Relaxed structures from a DFT study of antisite disorder in Re2Al (I4/mmm); long-range order parameter -0.01, where 1 is ordered and 0 random

They can include metastable forms, forms that only their symmetry keeps from distorting, and reference structures, such as a clean host or a free molecule. Many lattices were held, and may come from another functional. Learned potentials proposed many of the starting structures, and made any amorphous part.

A periodic cell (70 Al and 140 Re atoms), relaxed in PBEsol with the lattice free:
210
Lattice="-0.0083 9.1446 -9.119 15.5057 -0.0008 0.0128 -0.0072 -12.1921 -9.1175" pbc="T T T"
Re 3.14 -3.05 -18.195
Re 6.26 -2.978 -18.116
Al 14.039 -4.468 -16.786
Re 1.488 -1.48 -16.758
Al 4.724 -4.544 -16.681
Re 4.529 -1.46 -16.658
Re 10.798 -1.53 -16.678
Al 7.883 -1.637 -16.575
Al 14.01 -1.517 -16.638
Re 0.099 -3.056 -15.193
Al 2.973 -3.103 -15.206
Re 12.369 -3.067 -15.173
Al 6.207 -0.053 -15.219
Re 12.361 0.023 -15.158
Re 0.064 0.068 -15.154
Re 3.119 0.07 -15.182
Re 9.229 0.153 -15.212
Re 6.216 -6.09 -15.138
Re 15.388 -6.084 -15.123
Re 9.224 -6.027 -15.134
Al 9.401 -3.228 -15.126
Re 6.193 -3.045 -15.125
Al 4.595 -1.534 -13.768
Al 13.953 -1.515 -13.781
Al 10.942 -4.693 -13.67
Re 4.478 -4.606 -13.718
Re 13.905 -4.452 -13.682
Al 1.52 -1.515 -13.706
Al 7.821 -1.53 -13.748
Re 10.727 -1.472 -13.72
Re 4.722 1.504 -13.668
Al 7.636 1.51 -13.657
Al 13.915 1.575 -13.711
Re 7.775 -7.604 -13.643
Re 1.568 -4.746 -13.565
Al 7.623 -4.653 -13.562
Al 1.536 1.514 -13.631
Re 10.825 1.5 -13.571
Re 1.562 -7.462 -13.541
Al 6.115 -2.992 -12.25
Re 15.256 -6.158 -12.153
Re 0.003 -3.022 -12.181
Al 12.27 -2.983 -12.192
Re 6.226 -0.045 -12.161
Re 9.2 -0.006 -12.158
Re 12.457 0.028 -12.164
Al 15.35 -0.007 -12.183
Re 0.022 3.08 -12.185
Re 12.331 3.059 -12.169
Re 6.063 -6.236 -12.107
Al 9.363 -6.142 -12.108
Al 12.382 -6.1 -12.067
Re 3.103 -2.959 -12.131
Al 9.383 -3.008 -12.065
Al 3.199 -0.047 -12.13
Al 3.117 2.984 -12.105
Re 6.284 3.095 -12.083
Re 3.104 -9.182 -12.038
Re 3.302 -6.18 -11.984
Al 9.212 2.963 -12.026
Re 1.547 -4.688 -10.815
Re 7.727 -4.525 -10.765
Re 7.765 -7.708 -10.705
Re 1.472 -7.508 -10.711
Re 13.88 -4.425 -10.679
Al 1.482 -1.481 -10.663
Re 10.898 -1.429 -10.668
Re 1.502 1.373 -10.708
Re 4.693 1.493 -10.651
Al 14.043 -10.636 -10.598
Re 10.848 -7.691 -10.583
Re 13.818 -7.692 -10.647
Re 10.839 -4.609 -10.642
Al 4.689 -4.504 -10.612
Al 13.897 -1.591 -10.565
Re 7.703 -1.531 -10.617
Re 10.815 1.502 -10.594
Al 13.926 1.607 -10.623
Re 4.664 4.544 -10.629
Al 13.946 4.47 -10.61
Re 1.554 4.586 -10.611
Re 10.806 4.552 -10.604
Re 4.719 -10.587 -10.514
Re 10.817 -10.594 -10.535
Re 4.875 -7.822 -10.46
Al 4.741 -1.527 -10.542
Re 7.792 1.432 -10.505
Al 7.701 4.496 -10.477
Re 9.19 -6.086 -9.214
Re 15.41 -6.055 -9.176
Re 0.047 -3.075 -9.186
Re 3.02 -3.026 -9.164
Al 9.36 -3.019 -9.174
Re 0.024 2.983 -9.153
Al 3.031 2.971 -9.24
Re 6.179 6.128 -9.153
Re 9.174 6.133 -9.174
Re 12.469 6.077 -9.182
Re 15.487 6.128 -9.222
Re 12.426 -12.139 -9.097
Re 0 -9.085 -9.121
Al 3.01 -9.057 -9.122
Al 9.27 -9.143 -9.09
Re 3.196 -6.097 -9.147
Re 12.413 -6.092 -9.078
Re 6.23 -6.024 -9.136
Re 6.267 -3.095 -9.096
Al 12.262 -3.109 -9.071
Al 9.355 -0.132 -9.11
Al 3.108 0.034 -9.077
Re 12.459 0.04 -9.124
Re 15.46 -0.012 -9.062
Re 12.32 3.047 -9.105
Al 3.172 6.115 -9.112
Re 12.431 -9.182 -9.03
Re 6.247 2.935 -9.028
Re 9.279 3.101 -9
Re 6.377 -9.169 -8.864
Re 6.115 0.035 -8.907
Re 1.544 -7.508 -7.654
Re 1.554 -4.573 -7.678
Al 13.995 4.496 -7.668
Al 1.306 4.688 -7.712
Re 1.506 7.6 -7.67
Re 10.86 7.616 -7.714
Al 4.682 -7.575 -7.584
Re 10.91 -7.631 -7.6
Re 4.583 -4.558 -7.584
Al 7.799 -4.572 -7.582
Re 13.912 -4.555 -7.633
Re 4.598 -1.615 -7.573
Re 10.911 -1.566 -7.567
Re 13.902 -1.631 -7.621
Re 1.556 -1.531 -7.628
Re 7.744 -1.547 -7.571
Re 7.91 1.365 -7.567
Re 1.485 1.46 -7.609
Re 10.844 1.454 -7.629
Al 13.954 1.605 -7.616
Re 4.513 1.665 -7.599
Al 4.812 4.527 -7.558
Al 7.711 4.609 -7.574
Re 10.887 4.784 -7.575
Re 7.785 7.624 -7.616
Al 13.978 -7.651 -7.54
Re 7.762 -7.558 -7.514
Re 10.763 -4.605 -7.545
Al 2.832 3.262 -6.251
Re 3.052 6.059 -6.315
Al 0.042 -6.068 -6.155
Al 12.506 6.166 -6.169
Al 9.357 -6.151 -6.078
Re 6.214 -6.066 -6.058
Al 3.048 -3.088 -6.065
Re 6.215 -3.08 -6.126
Al 9.371 -0.166 -6.087
Re 12.49 -0.06 -6.09
Al 15.455 -0.083 -6.095
Re 6.37 2.944 -6.063
Re 12.34 3.024 -6.129
Re 0.019 3.059 -6.093
Re 9.301 3.119 -6.097
Re 3.158 -6.088 -5.992
Re 12.311 -6.02 -5.961
Re 12.38 -3.195 -5.95
Re 9.273 -2.971 -6.04
Re 15.494 -3.002 -6.049
Re 3.226 -0.127 -5.993
Re 6.07 0.111 -6.027
Re 4.346 1.832 -4.825
Al 10.852 1.509 -4.691
Re 4.459 4.592 -4.689
Al 7.767 -4.578 -4.578
Re 1.552 -1.553 -4.551
Re 7.886 1.332 -4.599
Re 1.55 1.539 -4.641
Re 13.976 1.491 -4.573
Al 13.917 4.468 -4.588
Re 10.967 4.595 -4.601
Al 1.56 -4.591 -4.544
Al 4.663 -4.58 -4.504
Re 14.145 -4.584 -4.522
Re 4.702 -1.672 -4.51
Re 7.682 -1.514 -4.493
Re 10.946 -1.504 -4.467
Re 10.627 -4.63 -4.446
Re 13.945 -1.517 -4.369
Re 5.912 0.258 -3.275
Re 6.184 2.996 -3.262
Re 12.372 -3.239 -3.098
Re 0.087 0.046 -3.114
Re 3.159 0.072 -3.067
Re 12.388 2.933 -3.056
Re 0.061 3.039 -3.075
Re 9.388 3.03 -3.131
Re 3.071 -3.063 -2.976
Al 6.211 -3.117 -2.989
Al 0.055 -3.037 -2.968
Re 9.46 0.008 -3.009
Al 12.363 0.122 -2.965
Al 9.287 -2.916 -2.934
Al 7.561 -1.283 -1.676
Re 7.694 1.56 -1.605
Re 10.963 -1.542 -1.456
Al 13.948 -1.475 -1.529
Al 1.593 -1.446 -1.509
Re 4.746 -1.443 -1.515
Al 1.539 1.506 -1.5
Re 0.031 0.042 -0.052
Al 9.298 -0.028 -0.081

A periodic cell (70 Al and 140 Re atoms), relaxed in PBEsol with the lattice free:
210
Lattice="3.0711 -9.1511 9.2143 -13.8315 1.501 4.5885 -3.1029 -12.1974 -9.2004" pbc="T T T"
Al -6.131 -12.254 -6.281
Re -3.098 -9.055 -6.182
Al -9.294 -12.164 -6.074
Re -2.96 -12.081 -6.125
Re -13.941 -10.783 -4.753
Al -7.554 -10.58 -4.75
Re -4.659 -13.57 -4.649
Al -16.756 -10.755 -4.554
Al -4.577 -10.7 -4.589
Al -1.631 -10.573 -4.573
Re -4.677 -7.68 -4.61
Al -7.558 -13.788 -4.544
Re -1.653 -13.785 -4.477
Re -11.025 -10.877 -4.53
Re -1.908 -16.62 -4.266
Re -9.033 -12.127 -3.369
Re -9.198 -9.256 -3.272
Al -15.363 -9.068 -3.198
Re -12.383 -9.271 -3.072
Re -6.124 -9.177 -3.066
Re -3.058 -9.13 -3.115
Al -3.017 -6.123 -3.145
Al -3.353 -15.022 -2.956
Al -6.226 -12.057 -2.954
Re -3.048 -12.138 -3.026
Al -6.259 -6.218 -3.037
Al -6.075 -15.175 -2.902
Re -15.369 -12.327 -2.948
Re -12.59 -12.254 -2.927
Re -10.711 -7.823 -1.652
Re -7.713 -16.74 -1.585
Re -10.665 -13.494 -1.64
Re -10.67 -10.786 -1.634
Al -13.725 -7.668 -1.581
Al -4.576 -7.66 -1.586
Re -1.602 -7.651 -1.575
Al -7.746 -4.611 -1.637
Al -4.573 -4.569 -1.638
Re -4.631 -16.779 -1.472
Re -1.78 -16.56 -1.478
Re -7.792 -13.657 -1.476
Re -1.501 -13.715 -1.525
Re -4.756 -13.528 -1.462
Re -4.506 -10.626 -1.514
Re -7.895 -7.799 -1.539
Al -1.556 -4.462 -1.493
Al -13.936 -10.686 -1.437
Re -7.926 -10.582 -1.432
Re -1.495 -10.592 -1.414
Re -14.02 -13.919 -1.232
Re -0.151 -18.172 -0.169
Re -6.163 -6.094 -0.221
Re -3.082 -6.073 -0.154
Re -6.125 -18.342 -0.101
Re -12.155 -15.282 -0.052
Re -6.077 -9.143 -0.068
Al -15.307 -6.19 -0.075
Al -12.252 -6.123 -0.071
Re -3.097 -18.392 -0.036
Re -9.258 -15.259 -0.026
Re -6.206 -15.287 0.018
Al -3.254 -15.069 -0.031
Re -12.377 -12.217 -0.026
Al -6.25 -12.061 -0.023
Re -12.285 -9.182 0.032
Al -3.064 -9.111 0.038
Re -9.197 -6.087 0.014
Al -6.161 -3.25 -0.017
Re -2.971 -12.252 0.087
Re -0.023 -6.046 0.143
Re -3.106 -3.09 0.054
Al -9.023 -3.049 0.136
Re -9.249 -12.206 0.157
Re -9.385 -9.077 0.19
Re -0.053 -3.116 0.158
Al -7.723 -16.866 1.442
Re -1.688 -16.678 1.435
Re -13.792 -7.703 1.449
Re -1.437 -19.842 1.537
Re -10.63 -16.924 1.46
Al -4.666 -16.842 1.518
Al -7.656 -13.76 1.478
Al -1.455 -13.811 1.488
Al -10.843 -13.697 1.513
Re -4.773 -13.662 1.497
Re -4.619 -10.689 1.525
Re -1.533 -10.576 1.49
Re -7.583 -7.611 1.492
Al -4.643 -7.499 1.455
Al -13.959 -4.613 1.517
Al -10.729 -4.521 1.488
Re -10.837 -1.627 1.46
Re -7.43 -1.557 1.526
Al -4.71 -1.59 1.507
Re -1.463 -1.464 1.497
Re -13.959 -16.651 1.585
Re -13.799 -13.913 1.601
Al -13.898 -10.652 1.557
Re -10.837 -10.722 1.587
Re -7.68 -10.556 1.614
Al -10.827 -7.566 1.619
Re -1.612 -7.568 1.605
Re -4.616 -4.713 1.581
Re -4.611 -19.801 1.705
Re -1.741 -4.756 1.676
Re -7.604 -4.707 1.674
Re -9.216 -0.115 2.78
Re -3.102 -15.207 2.918
Al -12.316 -0.107 2.926
Al -2.971 -18.25 2.967
Re -12.133 -15.386 3.009
Al -9.25 -15.324 2.989
Re -6.253 -15.301 3.045
Re -3.002 -12.287 2.998
Re -12.361 -12.163 3.038
Re -0.059 -12.222 3.007
Al 0.003 -9.055 3.003
Re -9.233 -6.142 3.045
Re -12.336 -5.988 2.952
Re -0.054 -3.18 3.046
Re -9.15 -3.077 3.006
Al -12.432 -3.013 3.047
Re -3.065 -2.939 2.953
Re -12.333 -18.287 3.055
Re -9.252 -18.33 3.086
Al -0.017 -15.346 3.062
Al -9.222 -12.157 3.097
Re -6.17 -12.223 3.061
Re -3.12 -9.208 3.118
Re -9.318 -9.111 3.08
Al -6.103 -9.11 3.101
Re 0.054 -5.99 3.128
Al -6.307 -18.334 3.2
Re -12.351 -9.172 3.164
Al -6.156 -3.111 3.192
Re -5.987 -6.196 3.311
Al -3.152 -6.209 3.265
Re -10.788 -4.539 4.433
Re -4.64 -16.732 4.494
Re -13.717 -13.855 4.507
Re -10.69 -13.734 4.547
Al -1.511 -10.703 4.483
Re -10.784 -1.493 4.487
Al -10.68 -16.76 4.644
Re -1.567 -13.876 4.641
Al -7.744 -13.836 4.556
Re -4.617 -13.785 4.606
Re -4.633 -10.764 4.597
Re -10.794 -10.679 4.62
Re -7.698 -10.683 4.612
Al -10.855 -7.571 4.588
Re -7.76 -7.619 4.597
Re -13.793 -7.37 4.592
Al -7.781 -4.628 4.638
Al -7.801 -16.783 4.687
Re -13.825 -10.746 4.663
Re -1.524 -7.692 4.695
Al 1.518 -7.665 4.707
Re -1.633 -4.522 4.652
Al -4.49 -4.446 4.683
Re -7.876 -1.462 4.652
Al -4.593 -7.816 4.814
Re -3.02 -12.186 6.029
Re -12.088 -3.049 6.046
Re -6.186 -15.305 6.101
Al -12.272 -12.286 6.109
Al -6.207 -12.274 6.084
Re -9.098 -12.204 6.129
Re -0.033 -12.133 6.058
Al -9.192 -9.201 6.132
Re -12.349 -9.121 6.119
Al -6.094 -6.108 6.092
Re -6.265 -3.014 6.065
Re -12.256 -15.34 6.163
Re -9.182 -15.23 6.231
Re -6.204 -9.286 6.207
Al -3.046 -9.304 6.196
Al 0.023 -9.256 6.176
Al -2.968 -6.099 6.217
Re -12.233 -5.995 6.168
Re -9.309 -6.035 6.152
Re -9.295 -3.027 6.226
Re 0.04 -6.254 6.267
Re -10.78 -10.661 7.54
Re -4.558 -7.673 7.609
Al -10.765 -7.596 7.627
Re -7.68 -7.645 7.587
Re -7.629 -4.639 7.608
Re -10.783 -13.725 7.676
Re -4.558 -10.799 7.663
Al -1.517 -7.723 7.666
Re -7.687 -13.653 7.787
Al -7.617 -10.783 7.78
Re -1.506 -10.765 7.754
Al 1.573 -10.729 7.76
Re 1.615 -7.852 7.754
Re -10.942 -4.445 7.956
Re -12.313 -12.225 9.134
Re -12.325 -9.155 9.12
Re -9.25 -9.186 9.06
Al -6.093 -6.243 9.08
Al -9.382 -12.129 9.162
Re -6.079 -9.2 9.223
Re -3.035 -9.119 9.188
Re -9.271 -6.04 9.217
Re -0.049 -9.171 9.271
Re -7.704 -7.671 10.649
Re -10.858 -10.675 10.704
Re -10.741 -7.687 10.682
Re -4.557 -7.607 10.767

A periodic cell (70 Al and 140 Re atoms), relaxed in PBEsol with the lattice free:
210
Lattice="-9.1948 3.0763 -9.1375 1.4996 13.7568 4.5723 12.3132 3.0413 -9.1983" pbc="T T T"
Al 0.097 6.172 -15.267
Re 3.042 9.069 -15.206
Al 3.048 12.308 -15.235
Re 3.092 6.113 -15.036
Re 1.53 10.662 -13.802
Re 4.597 10.71 -13.76
Al 4.677 16.934 -13.762
Al 4.69 7.731 -13.705
Al 4.618 4.579 -13.607
Al 1.494 7.598 -13.579
Re 4.525 13.753 -13.644
Re 0.059 12.282 -12.276
Re 6.209 6.196 -12.205
Al 0.044 9.214 -12.208
Al 6.209 9.258 -12.223
Al 3.046 12.098 -12.238
Re 6.241 12.206 -12.231
Re 6.111 15.332 -12.184
Al 3.158 15.394 -12.191
Re 3.104 18.447 -12.249
Re 6.1 18.42 -12.223
Re -0.122 5.947 -12.149
Al 3.07 6.104 -12.144
Re -3.043 6.164 -12.142
Al 3.069 9.267 -12.074
Re 1.583 4.454 -10.784
Re 4.652 7.619 -10.784
Al -1.49 10.766 -10.802
Re 4.653 4.546 -10.7
Al 7.676 4.612 -10.727
Re 1.53 7.584 -10.733
Re -1.471 7.664 -10.721
Al 7.723 7.688 -10.657
Re 7.749 10.64 -10.698
Re 1.444 10.82 -10.679
Re 4.677 10.771 -10.714
Al 4.639 13.68 -10.742
Al -1.556 13.827 -10.73
Al 7.7 13.774 -10.703
Re 1.556 16.771 -10.709
Al -1.659 4.621 -10.579
Re -4.795 7.666 -10.609
Al 1.408 13.826 -10.642
Re 4.649 16.819 -10.614
Al 7.631 16.819 -10.637
Re -4.705 4.745 -10.514
Al 3.079 9.239 -9.296
Re -2.939 9.262 -9.295
Re -3.099 12.202 -9.302
Re -0.013 18.351 -9.279
Al 0.068 3.149 -9.203
Re 6.204 3.058 -9.202
Re 0.016 6.088 -9.17
Re 3.085 6.101 -9.17
Re 9.312 6.094 -9.216
Al 0.044 9.222 -9.214
Al 6.082 9.185 -9.166
Al 3.081 12.127 -9.153
Al 9.305 12.146 -9.21
Re 6.179 12.19 -9.163
Re -0.088 12.259 -9.151
Re 3.061 15.179 -9.178
Re 9.318 15.29 -9.216
Al 6.133 6.136 -9.146
Re -3.085 6.166 -9.094
Al 9.316 9.239 -9.145
Al 6.105 15.21 -9.133
Re -0.083 15.311 -9.109
Al -3.077 15.389 -9.091
Al 3.035 18.294 -9.118
Re -6.215 6.315 -8.805
Re -6.369 9.011 -8.832
Re 10.832 4.45 -7.776
Re 7.784 16.794 -7.777
Re 1.687 4.489 -7.657
Al -1.542 4.575 -7.692
Al 4.611 4.566 -7.71
Re 7.759 4.587 -7.668
Al 1.509 7.624 -7.706
Re 4.5 7.594 -7.698
Re 7.787 7.644 -7.685
Re -4.677 10.745 -7.736
Re -1.59 10.738 -7.656
Re 4.618 10.689 -7.654
Re 7.702 10.684 -7.699
Re -4.644 13.737 -7.693
Al -1.61 13.732 -7.662
Re 1.493 13.684 -7.681
Re 10.781 13.697 -7.7
Re 4.561 13.769 -7.653
Re 7.714 13.754 -7.745
Al 10.747 16.769 -7.66
Al 1.398 16.858 -7.68
Re -7.666 4.475 -7.61
Re -4.74 4.484 -7.555
Re 10.778 7.568 -7.638
Re -1.482 7.722 -7.612
Re -4.41 7.832 -7.607
Re 1.46 10.731 -7.635
Re 10.818 10.76 -7.599
Al 4.642 16.692 -7.589
Re -1.567 16.922 -7.564
Al -7.862 7.581 -7.391
Re -3.004 3.051 -6.165
Re 6.112 3.103 -6.18
Re 0.042 6.021 -6.199
Re -2.977 6.057 -6.175
Re 6.175 6.142 -6.178
Re 6.181 9.128 -6.244
Al 3.045 9.242 -6.164
Al 3.123 12.17 -6.15
Al 9.139 12.195 -6.206
Al 9.225 15.213 -6.176
Al -6.044 15.273 -6.217
Al -3.122 15.305 -6.155
Re -0.034 15.286 -6.156
Al 2.928 15.266 -6.218
Re 12.292 15.279 -6.196
Re -0.073 3.008 -6.142
Al 3.139 3.023 -6.077
Al 3.067 6.107 -6.136
Al 9.204 6.078 -6.113
Re -6.06 6.259 -6.068
Re 0.031 9.15 -6.132
Re 9.255 9.152 -6.145
Al -3.056 9.281 -6.059
Re 6.134 12.187 -6.132
Re -3.099 12.25 -6.086
Re -0.078 12.318 -6.134
Re 6.299 15.228 -6.145
Al -6.194 3.053 -5.97
Re -6.184 9.218 -5.998
Re -6.104 12.221 -6.002
Re 12.3 12.259 -6.013
Al -1.473 7.601 -4.652
Re 4.544 13.874 -4.679
Al 4.579 16.728 -4.741
Re 10.702 16.748 -4.71
Re 1.511 4.529 -4.625
Re -4.571 4.583 -4.629
Al 4.763 4.594 -4.603
Re 7.679 4.564 -4.613
Al 1.468 7.617 -4.588
Re -4.515 7.67 -4.577
Re 4.528 7.726 -4.623
Re 7.641 7.657 -4.551
Re 4.607 10.619 -4.586
Re 7.633 10.673 -4.583
Re -1.528 10.752 -4.586
Re 1.51 10.754 -4.584
Al 10.728 10.762 -4.587
Re 1.557 13.706 -4.642
Re 10.725 13.68 -4.583
Re -4.659 13.807 -4.554
Al 7.782 13.772 -4.59
Re -4.638 16.708 -4.629
Re -1.537 4.569 -4.55
Al -4.622 10.746 -4.51
Re -1.67 13.821 -4.516
Re -1.673 16.737 -4.504
Re 3.116 6.081 -3.269
Re 6.106 12.313 -3.257
Re 3.203 3.044 -3.246
Al -0.067 12.272 -3.194
Al 6.197 15.218 -3.158
Re 0.151 15.292 -3.205
Al -3.052 6.137 -3.053
Re -0.005 6.088 -3.065
Re 6.102 6.12 -3.105
Re 0.038 9.133 -3.058
Re 3.1 12.237 -3.094
Re 9.181 12.224 -3.104
Re 0.06 2.97 -2.998
Re -3.039 3.105 -2.981
Al -3.015 9.108 -3.007
Al 6.013 9.086 -3.043
Re 2.985 9.221 -2.983
Re -3.17 12.305 -2.973
Al 3.061 15.256 -3.027
Re 9.284 15.377 -3.014
Re -3.226 15.331 -2.915
Re -1.462 13.843 -1.682
Re -1.554 1.498 -1.558
Re 1.675 4.58 -1.617
Re -1.495 10.689 -1.623
Al 1.435 10.813 -1.599
Re 4.725 10.79 -1.583
Al 7.709 13.699 -1.63
Re 1.842 1.729 -1.483
Al -1.396 4.549 -1.523
Re 1.648 7.422 -1.497
Re -1.419 7.616 -1.478
Al 1.442 13.74 -1.519
Re 4.668 13.808 -1.529
Re 4.36 7.404 -1.399
Re 2.956 9.315 -0.178
Re 0.073 9.251 -0.076
Re 3.018 12.221 -0.123
Re 6.204 15.231 -0.116
Re 0.04 2.993 -0.026
Re -2.969 15.294 -0.011
Al 3.019 15.274 -0.016
Re -0.031 6.027 0.142
Re -0.057 12.251 0.061
Re -0.076 15.226 0.111
Re 1.552 7.748 1.52
Re 4.578 13.792 1.501
Re 1.568 10.664 1.581
Re 1.635 13.76 1.568
Re 1.642 13.767 4.406
